Relaxed structures from a DFT study of a regular O atom near the interface of amorphous HfO2 on amorphous In3GaZn2O8

They can include metastable forms and reference structures, such as a clean host or a free molecule. Learned potentials proposed many of the starting structures, and made any amorphous part.

A reaction's end (Ga10HHf40In30O160Zn20, charge +1), relaxed in r2SCAN:
261
Lattice="11 0 0 0 11 0 0 0 26.6804" pbc="T T T"
O 4.327 5.734 0.33
In 1.697 9.264 0.286
O 5.031 0.024 0.532
Ga 0.818 4.093 0.738
O 3.439 8.259 0.724
O 10.463 5.432 0.884
In 9.622 1.832 0.952
Zn 5.019 1.895 1.08
O 0.298 7.81 1.162
O 6.988 5.343 1.4
Zn 6.89 7.439 1.516
O 7.425 9.656 1.462
In 9.619 9.396 1.798
O 0.55 2.638 1.917
O 0.694 10.22 1.923
In 1.842 0.972 2.042
O 1.895 5.054 1.995
In 4.814 9.515 1.961
In 3.63 6.507 2.103
O 8.756 7.408 2.138
Zn 7.202 0.446 2.192
In 8.848 5.211 2.312
O 3.535 2.178 2.42
Zn 5.906 4.148 2.427
Ga 0.687 6.459 2.421
O 9.224 0.406 2.481
O 6.385 2.295 2.508
O 9.104 3.172 2.76
O 5.329 7.63 2.802
O 3.11 10.425 2.971
Zn 2.998 3.805 3.323
O 2.081 7.343 3.277
O 4.567 5.02 3.457
O 5.785 10.729 3.504
O 10.504 5.826 3.688
In 1.529 9.249 3.733
Zn 4.259 0.892 3.813
Zn 7.696 2.416 3.974
In 10.963 3.448 3.975
O 10.285 9.121 3.959
O 0.709 1.305 4.226
O 7.82 5.568 4.215
In 9.086 7.402 4.382
In 9.958 0.179 4.506
In 5.726 6.546 4.681
O 7.998 0.677 4.947
O 1.851 3.865 4.862
O 7.217 8.072 4.975
In 6.592 9.963 5.287
O 3.528 1.386 5.475
O 9.767 3.611 5.647
O 7.043 3.071 5.705
O 3.835 6.88 5.708
Ga 8.063 4.642 5.84
O 1.84 9.171 5.778
In 1.557 1.373 6.192
In 2.61 5.242 6.252
O 4.731 9.716 6.332
O 6.297 5.483 6.385
O 10.703 0.123 6.512
O 9.602 8.292 6.636
Ga 3.373 8.439 6.558
H 8.932 9.026 6.719
Ga 4.226 0.418 6.895
Zn 5.497 3.551 6.902
In 7.659 1.39 6.968
Zn 0.4 9.294 7.008
O 7.588 10.249 7.158
O 8.884 5.412 7.331
O 5.597 1.504 7.412
O 0.984 5.617 7.433
O 3.811 4.191 7.528
In 10.563 4.035 7.657
O 2.687 0.347 7.863
O 0.863 2.349 7.929
Ga 9.071 7.084 7.985
O 9.072 2.347 8.094
Zn 6.282 6.083 8.17
O 2.872 8.107 8.304
In 10.358 0.633 8.568
O 6.332 4.073 8.805
O 7.471 7.568 8.763
O 0.52 9.796 8.877
Zn 1.466 6.749 8.979
In 7.024 9.723 9.105
O 10.393 7.059 9.248
Zn 5.42 1.314 9.433
Zn 2.132 1.974 9.364
In 2.666 9.841 9.511
In 4.307 4.457 9.59
O 4.955 10.381 9.579
O 7.292 1.123 9.669
O 9.074 10.03 9.714
In 8.009 3.357 9.757
O 10.026 4.278 9.776
O 5.252 6.42 9.833
O 3.995 2.438 9.893
O 2.629 5.649 10.225
Ga 10.518 8.816 10.262
O 10.442 1.22 10.524
O 2.31 0.479 10.733
O 1.302 7.998 10.715
Ga 9.792 5.927 10.78
In 6.991 7.073 11.014
In 3.732 7.207 11.097
In 8.549 0.554 11.25
O 1.648 2.979 11.185
O 7.996 5.271 11.166
O 6.64 9.108 11.165
O 9.163 7.672 11.322
In 10.599 3.051 11.594
O 3.526 9.17 11.582
Ga 5.141 10.131 11.574
O 8.478 2.69 11.745
Zn 0.778 0.4 11.868
In 3.561 1.93 11.941
O 4.055 4.09 12.075
In 2.022 4.804 12.111
O 10.805 9.71 12.081
O 5.433 0.898 12.219
O 10.855 5.242 12.172
O 5.376 6.782 12.534
In 1.336 8.354 12.792
Zn 8.047 4.219 12.897
O 8.072 10.702 13.042
In 9.128 8.799 13.104
O 10.801 1.525 13.152
O 2.583 6.602 13.184
Ga 4.98 5.118 13.256
O 2.589 0.992 13.559
O 5.199 9.862 13.667
O 6.392 4.105 13.787
O 10.702 7.508 13.874
O 1.22 3.936 13.955
Zn 5.864 8.055 13.988
O 7.715 7.69 14.054
Hf 6.36 0.427 14.218
Zn 3.374 10.374 14.338
O 9.194 4.591 14.409
Hf 10.966 5.594 14.383
Zn 9.772 0.722 14.678
Hf 1.172 2.039 14.694
O 2.235 8.775 14.681
O 4.312 5.303 14.995
O 5.195 1.935 15.082
Hf 3.137 6.996 15.35
O 8.075 0.438 15.4
O 0.478 10.95 15.376
Zn 8.279 6.717 15.562
O 10.425 2.43 15.671
O 4.896 7.984 15.674
Hf 5.815 3.902 15.763
O 1.482 5.922 15.833
O 2.46 2.387 16.222
O 5.849 10.766 16.173
O 9.992 5.957 16.259
O 3.11 10.729 16.289
O 7.478 2.807 16.376
Hf 9.246 3.869 16.435
O 6.95 5.451 16.383
Hf 1.359 9.743 16.663
Hf 4.341 1.212 16.842
O 7.645 7.949 17.044
Hf 5.817 8.943 17.202
Hf 7.792 0.923 17.323
O 4.662 3.413 17.343
O 2.513 7.832 17.292
O 10.804 8.294 17.37
O 0.136 4.117 17.596
Hf 0.644 6.423 17.656
O 9.488 10.687 17.659
Hf 2.018 3.318 17.91
O 8.621 4.648 18.229
O 5.945 1.278 18.312
O 9.24 2.082 18.253
Hf 9.045 8.812 18.331
Hf 7.072 6.025 18.351
O 5.309 7.391 18.424
O 4.496 9.907 18.529
O 7.232 10.034 18.522
O 1.295 10.67 18.473
O 3.364 1.884 18.672
O 2.191 5.186 18.712
O 0.894 2.135 19.123
Hf 10.488 0.564 19.229
Hf 3.595 8.15 19.345
Hf 5.24 3 19.433
Hf 10.051 3.678 19.436
O 5.982 4.821 19.363
O 10.68 5.872 19.508
O 8.347 7.191 19.493
O 1.481 7.718 19.733
O 10.016 9.483 19.998
Hf 5.917 10.71 20.04
Hf 2.511 0.663 20.079
O 6.83 2.427 20.499
Hf 1.532 5.774 20.626
O 3.627 6.589 20.647
O 4.523 1.038 20.726
O 9.829 1.939 20.712
O 2.729 9.697 20.726
O 8.732 4.5 20.761
O 5.111 9.053 20.922
O 0.646 0.179 21.006
O 0.499 3.986 21.037
O 4.288 3.683 21.132
Hf 9.3 6.353 21.14
Hf 0.708 9.072 21.183
O 7.352 10.674 21.394
O 2.308 1.916 21.711
O 0.111 6.98 21.883
Hf 7.486 3.464 21.988
Hf 0.331 2.134 22.071
O 8.031 7.614 22.1
Hf 4.416 5.489 22.189
O 6.426 5.194 22.388
O 2.277 5.619 22.519
Hf 4.151 2.147 22.647
Hf 3.925 9.135 22.582
Hf 8.203 9.527 22.671
O 1.974 8.569 22.819
O 10.219 9.399 22.804
O 4.194 0.035 23.121
O 8.867 5.381 23.116
O 6.192 2.347 23.26
O 8.896 2.597 23.284
O 4.8 7.357 23.272
O 4.05 4.057 23.616
O 0.612 0.655 23.738
O 0.445 3.227 23.813
Hf 7.267 6.586 23.809
Hf 1.391 6.861 23.785
O 7.254 8.645 24.272
O 8.611 10.905 24.284
Hf 9.736 4.166 24.516
O 3.214 1.845 24.567
Hf 7.513 1.7 24.694
Hf 10.51 10.245 24.689
O 6.129 0.181 24.945
O 10.959 5.894 24.856
O 3.76 9.193 24.86
O 5.773 5.798 25.007
O 2.814 6.292 25.046
O 0.591 8.482 25.245
Hf 4.119 0.116 25.266
Hf 1.183 1.88 25.283
O 8.053 3.512 25.495
O 8.42 6.332 25.536
Hf 3.852 4.309 25.584
Hf 4.493 7.376 25.59
Hf 7.284 9.864 26.075
O 10.825 0.561 26.21
O 10.602 3.131 26.201
O 9.289 9.097 26.247
O 5.296 3.15 26.346
O 2.161 3.516 26.287
Zn 6.754 4.679 26.298
Hf 10.115 7.092 26.253
O 2.365 0.307 26.507
O 6.034 8.278 26.598
O 7.912 0.964 26.668

A reaction's end (Ga10HHf40In30O160Zn20, charge +1), relaxed in r2SCAN:
261
Lattice="11 0 0 0 11 0 0 0 26.6804" pbc="T T T"
O 4.344 5.731 0.325
In 1.683 9.271 0.318
O 5.058 0.023 0.523
Ga 0.818 4.093 0.728
O 3.431 8.261 0.72
O 10.449 5.441 0.855
In 9.626 1.821 0.959
Zn 5.031 1.895 1.076
O 0.241 7.824 1.174
O 7.014 5.379 1.39
O 7.432 9.645 1.461
Zn 6.912 7.465 1.574
In 9.609 9.374 1.773
O 0.559 2.641 1.914
In 4.844 9.515 1.946
O 1.889 5.083 1.959
O 0.696 10.192 2.005
In 1.847 0.979 2.056
In 3.628 6.512 2.087
Zn 7.217 0.433 2.229
In 8.861 5.192 2.298
O 8.761 7.453 2.326
O 3.549 2.183 2.417
Zn 5.937 4.167 2.424
Ga 0.68 6.468 2.418
O 9.247 0.358 2.49
O 6.388 2.3 2.504
O 9.111 3.144 2.745
O 5.316 7.635 2.81
O 3.155 10.452 2.94
Zn 3.017 3.811 3.31
O 2.068 7.359 3.264
O 4.576 5.029 3.431
O 5.813 10.708 3.521
O 10.513 5.76 3.663
Zn 4.305 0.906 3.816
In 1.651 9.28 3.777
Zn 7.684 2.436 3.979
In 10.987 3.486 3.987
O 0.751 1.349 4.243
O 7.786 5.464 4.201
O 10.387 9.204 4.174
In 9.96 0.337 4.526
In 9.035 7.224 4.506
In 5.674 6.534 4.697
O 1.869 3.943 4.82
O 7.99 0.692 4.948
O 7.183 8.012 5.01
H 10.315 8.93 5.13
In 6.638 9.927 5.316
O 3.528 1.345 5.473
O 9.746 3.573 5.636
O 6.995 3.047 5.703
O 3.791 6.892 5.703
O 1.877 9.249 5.819
Ga 8.024 4.594 5.867
In 1.57 1.266 6.235
In 2.586 5.25 6.276
O 4.747 9.7 6.336
O 6.26 5.456 6.378
O 9.905 7.963 6.373
O 10.711 0.071 6.508
Ga 3.384 8.447 6.591
Ga 4.251 0.401 6.903
Zn 5.452 3.556 6.908
In 7.606 1.414 6.994
Zn 0.371 9.192 7.043
O 7.47 10.341 7.195
O 5.547 1.553 7.446
O 8.828 5.37 7.357
O 3.779 4.194 7.547
O 0.973 5.564 7.478
In 10.543 4.003 7.659
Ga 9.142 7.121 7.829
O 2.716 0.327 7.885
O 0.853 2.309 7.926
O 9.066 2.341 8.086
Zn 6.378 6.066 8.169
O 2.861 8.095 8.322
In 10.328 0.61 8.556
O 7.541 7.577 8.686
O 6.336 4.084 8.804
O 0.505 9.785 8.877
Zn 1.444 6.734 8.997
In 7.021 9.678 9.09
O 10.374 7.072 9.213
Zn 2.126 1.985 9.37
Zn 5.406 1.304 9.453
In 2.651 9.836 9.524
In 4.324 4.466 9.588
O 4.955 10.374 9.592
O 7.282 1.189 9.695
O 9.056 10.042 9.715
In 8.005 3.354 9.768
O 10.028 4.266 9.776
O 5.284 6.439 9.813
O 3.988 2.449 9.905
O 2.651 5.659 10.23
Ga 10.496 8.805 10.253
O 10.433 1.222 10.512
O 2.305 0.48 10.739
Ga 9.794 5.928 10.743
O 1.285 7.99 10.713
In 7.007 7.067 11.003
In 3.76 7.215 11.075
In 8.537 0.564 11.246
O 1.647 2.985 11.186
O 8.002 5.265 11.158
O 6.637 9.093 11.156
O 9.163 7.668 11.315
In 10.601 3.054 11.591
O 3.518 9.165 11.591
Ga 5.141 10.127 11.572
Zn 0.758 0.397 11.849
O 8.492 2.696 11.768
In 3.559 1.934 11.945
O 4.055 4.092 12.083
In 2.025 4.814 12.105
O 10.799 9.706 12.076
O 5.432 0.894 12.222
O 10.857 5.256 12.159
O 5.381 6.779 12.528
In 1.342 8.355 12.785
Zn 8.056 4.23 12.898
O 8.063 10.697 13.033
In 9.13 8.798 13.099
O 10.813 1.521 13.151
O 2.579 6.603 13.2
Ga 4.983 5.119 13.257
O 2.607 1.002 13.572
O 5.203 9.856 13.664
O 6.4 4.112 13.787
O 10.706 7.517 13.878
O 1.221 3.941 13.95
Zn 5.868 8.05 13.982
O 7.719 7.69 14.053
Hf 6.366 0.421 14.21
Zn 3.379 10.373 14.337
O 9.199 4.607 14.411
Hf 10.974 5.602 14.375
Zn 9.78 0.728 14.675
Hf 1.18 2.045 14.687
O 2.236 8.779 14.685
O 4.32 5.302 14.998
O 5.208 1.935 15.081
Hf 3.143 6.992 15.343
O 8.084 0.435 15.394
O 0.486 10.958 15.381
Zn 8.288 6.714 15.557
O 10.43 2.436 15.666
O 4.902 7.982 15.671
Hf 5.826 3.9 15.759
O 1.488 5.923 15.835
O 2.468 2.388 16.221
O 5.858 10.763 16.171
O 10.002 5.959 16.263
O 3.12 10.727 16.293
O 7.489 2.805 16.375
Hf 9.254 3.874 16.431
O 6.963 5.447 16.384
Hf 1.365 9.745 16.656
Hf 4.351 1.211 16.837
O 7.654 7.945 17.044
Hf 5.826 8.939 17.198
Hf 7.803 0.921 17.317
O 4.674 3.412 17.343
O 2.525 7.829 17.299
O 10.814 8.293 17.369
O 0.143 4.112 17.597
Hf 0.65 6.421 17.653
O 9.499 10.683 17.657
Hf 2.024 3.313 17.909
O 8.628 4.642 18.232
O 5.954 1.275 18.308
O 9.249 2.074 18.257
Hf 9.054 8.808 18.327
Hf 7.08 6.021 18.35
O 5.318 7.386 18.421
O 4.508 9.9 18.532
O 7.243 10.031 18.519
O 1.305 10.665 18.475
O 3.373 1.881 18.671
O 2.199 5.181 18.712
O 0.902 2.13 19.125
Hf 10.497 0.558 19.229
Hf 3.596 8.142 19.326
Hf 5.249 2.995 19.427
Hf 10.058 3.67 19.433
O 5.991 4.818 19.368
O 10.688 5.865 19.509
O 8.356 7.187 19.492
O 1.484 7.712 19.731
O 10.026 9.479 19.998
Hf 5.932 10.709 20.038
Hf 2.523 0.655 20.074
O 6.839 2.42 20.496
Hf 1.541 5.768 20.619
O 3.634 6.59 20.642
O 4.534 1.033 20.725
O 9.839 1.932 20.715
O 2.743 9.687 20.72
O 8.744 4.494 20.763
O 5.135 9.057 20.93
O 0.659 0.173 21.008
O 0.509 3.98 21.038
O 4.296 3.675 21.129
Hf 9.311 6.349 21.135
Hf 0.719 9.066 21.178
O 7.373 10.678 21.389
O 2.32 1.908 21.71
O 0.122 6.977 21.883
Hf 7.494 3.458 21.983
Hf 0.346 2.129 22.065
O 8.044 7.614 22.099
Hf 4.426 5.482 22.175
O 6.434 5.189 22.38
O 2.291 5.609 22.513
Hf 4.159 2.142 22.645
Hf 3.941 9.132 22.574
Hf 8.208 9.527 22.671
O 1.986 8.568 22.816
O 10.224 9.393 22.81
O 4.201 0.033 23.122
O 8.872 5.373 23.116
O 6.201 2.345 23.261
O 8.9 2.591 23.288
O 4.808 7.347 23.267
O 4.06 4.053 23.613
O 0.619 0.646 23.748
O 0.454 3.212 23.814
Hf 7.271 6.584 23.795
Hf 1.417 6.857 23.771
O 7.243 8.645 24.269
O 8.617 10.902 24.29
Hf 9.744 4.152 24.507
O 3.218 1.837 24.573
Hf 7.518 1.703 24.699
Hf 10.516 10.239 24.689
O 10.98 5.88 24.826
O 6.135 0.183 24.938
O 3.783 9.188 24.854
O 5.787 5.799 25.002
O 2.829 6.286 25.046
Hf 4.125 0.109 25.266
Hf 1.191 1.871 25.289
O 0.606 8.478 25.251
O 8.063 3.513 25.502
O 8.435 6.347 25.522
Hf 3.859 4.307 25.58
Hf 4.508 7.374 25.587
Hf 7.277 9.862 26.069
O 10.84 0.538 26.231
O 10.608 3.119 26.2
Hf 10.139 7.082 26.206
O 9.284 9.082 26.243
O 5.311 3.152 26.343
O 2.166 3.515 26.282
Zn 6.76 4.685 26.296
O 2.374 0.297 26.528
O 6.037 8.273 26.621
O 7.922 0.953 26.673

A reaction's end (Ga10HHf40In30O160Zn20, charge +1), relaxed in HSE06:
261
Lattice="11 0 0 0 11 0 0 0 26.6804" pbc="T T T"
O 4.331 5.78 0.323
In 1.67 9.27 0.325
O 5.03 0.048 0.544
Ga 0.806 4.089 0.735
O 3.425 8.294 0.72
O 10.444 5.447 0.856
In 9.636 1.813 0.97
Zn 5.026 1.912 1.108
O 0.232 7.83 1.175
O 7.037 5.394 1.393
O 7.433 9.664 1.453
Zn 6.903 7.481 1.582
In 9.601 9.384 1.771
O 0.571 2.623 1.91
O 1.886 5.098 1.939
In 1.86 0.975 2.016
In 4.825 9.538 1.954
O 0.69 10.199 2.003
In 3.625 6.54 2.083
Zn 7.21 0.432 2.255
In 8.87 5.202 2.309
O 8.757 7.479 2.338
O 3.536 2.181 2.444
Zn 5.945 4.187 2.415
Ga 0.674 6.47 2.413
O 9.246 0.358 2.497
O 6.409 2.319 2.51
O 9.137 3.16 2.754
O 5.3 7.663 2.808
O 3.131 10.455 2.941
O 2.062 7.379 3.237
Zn 3.01 3.841 3.289
O 4.579 5.057 3.41
O 5.79 10.716 3.537
O 10.504 5.78 3.654
Zn 4.261 0.897 3.845
In 1.635 9.282 3.768
Zn 7.699 2.45 3.987
In 10.987 3.489 4.011
O 7.796 5.476 4.207
O 10.385 9.217 4.183
O 0.707 1.382 4.294
In 9.95 0.334 4.537
In 9.011 7.239 4.5
In 5.653 6.547 4.702
O 1.861 4.011 4.788
O 7.986 0.688 4.951
O 7.158 8.024 4.991
H 10.318 8.921 5.126
In 6.615 9.928 5.323
O 3.484 1.322 5.505
O 9.749 3.604 5.647
O 7.008 3.055 5.713
O 3.772 6.894 5.706
O 1.858 9.252 5.802
Ga 8.026 4.606 5.871
In 1.541 1.213 6.265
In 2.57 5.253 6.283
O 4.726 9.705 6.333
O 6.26 5.47 6.365
O 9.886 7.943 6.364
O 10.684 0.053 6.524
Ga 3.362 8.455 6.582
Ga 4.237 0.396 6.927
Zn 5.459 3.567 6.917
In 7.592 1.415 6.988
Zn 0.355 9.185 7.045
O 7.428 10.354 7.198
O 5.538 1.557 7.437
O 8.814 5.359 7.376
O 3.789 4.231 7.543
O 0.974 5.533 7.501
In 10.534 3.987 7.666
Ga 9.141 7.104 7.831
O 2.706 0.302 7.908
O 0.839 2.288 7.93
O 9.057 2.316 8.078
Zn 6.379 6.055 8.17
O 2.822 8.109 8.304
In 10.305 0.599 8.567
O 7.537 7.575 8.676
O 6.332 4.086 8.816
O 0.476 9.78 8.884
Zn 1.445 6.725 9.012
In 7.018 9.659 9.086
O 10.363 7.064 9.219
Zn 2.118 1.966 9.38
Zn 5.405 1.312 9.45
In 2.625 9.813 9.54
In 4.312 4.469 9.577
O 4.985 10.381 9.579
O 7.279 1.239 9.721
O 9.03 10.049 9.722
In 8.003 3.351 9.765
O 10.009 4.253 9.773
O 5.273 6.427 9.824
O 3.981 2.46 9.908
O 2.659 5.661 10.252
Ga 10.478 8.801 10.258
O 10.416 1.211 10.518
O 2.302 0.463 10.748
Ga 9.783 5.917 10.744
O 1.266 8 10.718
In 6.995 7.05 10.988
In 3.774 7.186 11.123
O 6.623 9.063 11.144
In 8.52 0.577 11.247
O 1.635 2.976 11.186
O 7.997 5.269 11.159
O 9.151 7.662 11.31
O 3.538 9.145 11.542
Ga 5.144 10.12 11.549
In 10.598 3.041 11.584
O 8.504 2.705 11.768
Zn 0.743 0.387 11.851
In 3.554 1.925 11.937
O 4.034 4.075 12.108
In 2.019 4.795 12.105
O 10.855 5.239 12.148
O 10.787 9.692 12.087
O 5.414 0.879 12.217
O 5.395 6.751 12.54
In 1.308 8.319 12.785
Zn 8.04 4.22 12.901
O 8.045 10.691 13.014
In 9.113 8.793 13.08
O 10.821 1.524 13.158
O 2.591 6.599 13.174
Ga 4.966 5.101 13.274
O 2.615 1.013 13.57
O 5.195 9.854 13.662
O 6.386 4.1 13.795
O 1.222 3.942 13.945
O 10.685 7.493 13.86
Zn 5.866 8.049 13.978
O 7.724 7.737 14.092
Hf 6.363 0.411 14.204
Zn 3.368 10.37 14.333
O 9.188 4.603 14.417
Hf 10.961 5.582 14.366
Zn 9.793 0.744 14.701
Hf 1.19 2.042 14.683
O 2.223 8.772 14.659
O 4.32 5.305 15.012
O 5.218 1.926 15.091
Hf 3.132 6.998 15.343
O 8.081 0.448 15.383
O 0.5 10.969 15.398
Zn 8.287 6.718 15.567
O 10.444 2.454 15.666
O 4.893 7.981 15.671
Hf 5.829 3.897 15.767
O 1.479 5.921 15.815
O 2.47 2.385 16.228
O 5.871 10.763 16.18
O 10.005 5.951 16.257
O 3.126 10.72 16.294
O 7.49 2.804 16.388
Hf 9.253 3.873 16.439
O 6.969 5.44 16.393
Hf 1.375 9.744 16.668
Hf 4.353 1.214 16.84
O 7.647 7.934 17.069
Hf 5.819 8.934 17.197
Hf 7.794 0.916 17.311
O 4.683 3.39 17.344
O 2.497 7.827 17.272
O 10.804 8.291 17.38
O 0.14 4.115 17.605
Hf 0.646 6.417 17.634
O 9.481 10.684 17.668
Hf 2.017 3.311 17.909
O 8.637 4.65 18.235
O 5.953 1.267 18.322
O 9.252 2.075 18.253
Hf 9.049 8.809 18.341
Hf 7.084 6.021 18.355
O 5.318 7.388 18.427
O 4.508 9.892 18.531
O 7.232 10.024 18.52
O 1.299 10.67 18.479
O 3.372 1.891 18.678
O 2.19 5.181 18.703
O 0.904 2.131 19.13
Hf 10.494 0.564 19.228
Hf 5.252 2.991 19.437
Hf 10.057 3.674 19.436
O 5.99 4.809 19.35
Hf 3.625 8.145 19.374
O 10.697 5.878 19.512
O 8.358 7.188 19.505
O 1.514 7.723 19.751
O 10.03 9.488 20.001
Hf 5.912 10.698 20.028
Hf 2.514 0.669 20.079
O 6.835 2.429 20.514
Hf 1.545 5.776 20.612
O 3.64 6.561 20.645
O 4.527 1.029 20.727
O 9.844 1.939 20.712
O 2.734 9.709 20.739
O 8.742 4.497 20.764
O 5.095 9.035 20.914
O 0.655 0.186 21.007
O 0.506 3.986 21.034
Hf 9.318 6.346 21.136
O 4.316 3.674 21.152
Hf 0.721 9.076 21.18
O 7.339 10.642 21.39
O 2.321 1.915 21.717
O 0.129 6.984 21.882
Hf 7.487 3.474 21.994
Hf 0.347 2.139 22.062
O 8.061 7.611 22.112
Hf 4.418 5.482 22.202
O 6.43 5.205 22.391
O 2.286 5.612 22.512
Hf 3.929 9.148 22.589
Hf 4.163 2.143 22.655
Hf 8.21 9.525 22.672
O 1.983 8.576 22.823
O 10.227 9.399 22.812
O 4.216 0.042 23.135
O 8.868 5.367 23.111
O 6.203 2.352 23.274
O 8.892 2.6 23.292
O 4.792 7.363 23.267
O 4.057 4.05 23.634
O 0.611 0.656 23.747
O 0.438 3.214 23.817
Hf 7.278 6.587 23.798
Hf 1.413 6.861 23.764
O 7.251 8.648 24.266
O 8.617 10.897 24.286
Hf 9.734 4.163 24.516
O 3.209 1.827 24.581
Hf 7.53 1.704 24.697
Hf 10.518 10.246 24.688
O 10.982 5.888 24.827
O 3.778 9.204 24.85
O 6.136 0.196 24.966
O 5.785 5.823 25.006
O 2.832 6.3 25.037
Hf 4.125 0.116 25.28
Hf 1.182 1.883 25.283
O 0.605 8.486 25.259
O 8.045 3.523 25.489
O 8.449 6.343 25.51
Hf 3.838 4.344 25.594
Hf 4.508 7.397 25.589
Hf 7.292 9.869 26.067
O 10.841 0.546 26.223
O 10.593 3.121 26.208
Hf 10.143 7.087 26.207
O 9.291 9.085 26.247
O 2.149 3.528 26.273
Zn 6.751 4.696 26.299
O 5.271 3.213 26.409
O 2.362 0.293 26.537
O 6.038 8.297 26.615
O 7.947 0.963 26.662
